Relaxed structures: LaInOSe2

One point defect at a time was put into LaInOSe2: Se vacancy (next to 1 In); La vacancy. The perfect cell has 30 atoms. Its lattice was held, and the atoms relaxed.

LaInOSe2 (Aem2), relaxed in r2SCAN:
{"group": "Aem2", "cell": {"a": 13.413, "b": 5.832, "c": 5.928}, "sites": [["In", "4c", 0.3907, 0.25, 0.4375], ["La", "4c", 0.0899, 0.25, 0.0007], ["O", "4a", 0, 0, 0.249], ["Se", "4c", 0.206, 0.25, 0.5016], ["Se", "4c", 0.4134, 0.25, 0.9847]]}

A neutral Se vacancy (next to 1 In) in LaInOSe2 (Aem2), 30-atom cell, relaxed in r2SCAN:
29
Lattice="0 0 5.9284 0 -8.7479 -2.9642 13.4131 0 0" pbc="T T T"
O 13.405 -5.833 -1.449
Se 10.688 -7.292 0.014
La 1.196 -7.23 0.029
Se 5.563 -7.177 0.049
La 12.183 -4.35 0.025
Se 2.791 -4.28 0.028
La 1.181 -1.458 0.036
Se 5.526 -1.458 0.017
Se 10.697 -1.458 0.018
Se 7.983 -4.322 0.089
In 5.337 -4.348 0.286
In 8.182 -7.462 0.384
In 8.156 -1.458 0.391
O 13.405 -5.831 1.516
O 0.067 -2.906 1.536
O 0.067 -0.01 1.536
Se 2.791 -7.384 2.992
La 12.183 -7.314 2.989
Se 5.563 -4.486 3.013
La 1.196 -4.434 2.993
Se 10.688 -4.372 2.978
Se 7.686 -1.458 3.034
La 12.196 -1.458 2.992
Se 7.983 -7.342 3.054
In 4.68 -1.458 3.117
In 5.337 -7.315 3.25
In 8.182 -4.202 3.348
O 0.072 -2.905 4.463
O 0.072 -0.011 4.463

A neutral Se vacancy (next to 1 In) in LaInOSe2 (Aem2), 30-atom cell, relaxed in PBEsol:
29
Lattice="0 0 5.8302 0 -8.6602 -2.9151 13.3214 0 0" pbc="T T T"
O 13.316 -5.775 -1.417
La 1.198 -7.159 0.038
Se 10.648 -7.219 0.021
La 12.096 -4.307 0.032
Se 2.739 -4.236 0.043
La 1.182 -1.443 0.042
Se 5.482 -1.443 0.024
Se 10.648 -1.443 0.024
Se 5.497 -7.127 0.072
Se 7.95 -4.311 0.128
In 5.294 -4.316 0.189
In 8.131 -7.345 0.342
In 8.111 -1.443 0.381
O 13.316 -5.772 1.498
O 0.066 -2.877 1.516
O 0.066 -0.01 1.516
La 12.096 -7.24 2.947
Se 10.648 -4.328 2.937
La 12.106 -1.443 2.948
Se 2.739 -7.311 2.958
Se 7.95 -7.236 3.043
La 1.198 -4.388 2.953
Se 5.497 -4.419 2.987
In 4.64 -1.443 2.998
Se 7.611 -1.443 3.03
In 5.294 -7.231 3.104
In 8.131 -4.202 3.258
O 0.069 -2.875 4.397
O 0.069 -0.011 4.397

A neutral La vacancy in LaInOSe2 (Aem2), 30-atom cell, spin-polarized, relaxed in r2SCAN:
29
Lattice="0 0 5.9284 0 -8.7479 -2.9642 13.4131 0 0" pbc="T T T"
O 13.298 -5.724 -1.224
In 8.248 -7.29 -0.545
Se 5.627 -7.29 -0.341
In 8.144 -1.497 -0.259
In 5.284 -4.398 -0.16
Se 7.881 -4.346 0.053
Se 5.461 -1.491 0.118
Se 10.607 -7.29 0.232
Se 10.57 -1.447 0.325
La 12.314 -4.454 0.385
La 1.121 -1.403 0.411
Se 2.848 -4.745 0.515
Se 2.917 -7.29 1.332
O 13.298 -0.108 1.741
O 0.088 -2.912 1.885
O 13.344 -5.72 1.955
Se 7.829 -7.29 2.671
In 8.144 -4.335 2.706
In 5.284 -1.433 2.804
In 5.175 -7.29 2.855
Se 7.881 -1.486 3.018
Se 5.461 -4.341 3.082
La 12.281 -7.29 3.326
Se 10.57 -4.385 3.289
La 12.314 -1.378 3.349
La 1.121 -4.429 3.375
Se 2.848 -1.087 3.479
O 0.088 -2.92 4.85
O 13.344 -0.112 4.92

A neutral La vacancy in LaInOSe2 (Aem2), 30-atom cell, spin-polarized, relaxed in PBEsol (doubtful):
29
Lattice="0 0 5.8302 0 -8.6602 -2.9151 13.3214 0 0" pbc="T T T"
O 13.208 -5.669 -1.197
In 8.175 -7.217 -0.383
Se 5.528 -7.217 -0.304
In 8.104 -1.46 -0.217
In 5.249 -4.334 -0.122
Se 7.864 -4.306 0.026
Se 5.419 -1.469 0.082
Se 10.589 -7.217 0.253
Se 10.545 -1.427 0.337
La 12.205 -4.398 0.38
La 1.123 -1.394 0.403
Se 2.788 -4.678 0.484
Se 2.874 -7.217 1.145
O 13.208 -0.104 1.718
O 13.269 -5.669 1.911
O 0.071 -2.884 1.853
Se 7.779 -7.217 2.647
In 8.104 -4.313 2.698
In 5.108 -7.217 2.752
In 5.249 -1.44 2.793
Se 7.864 -1.467 2.941
Se 5.419 -4.305 2.997
La 12.19 -7.217 3.263
La 1.123 -4.379 3.318
Se 10.545 -4.347 3.252
La 12.205 -1.375 3.295
Se 2.788 -1.096 3.399
O 0.071 -2.889 4.768
O 13.269 -0.105 4.826
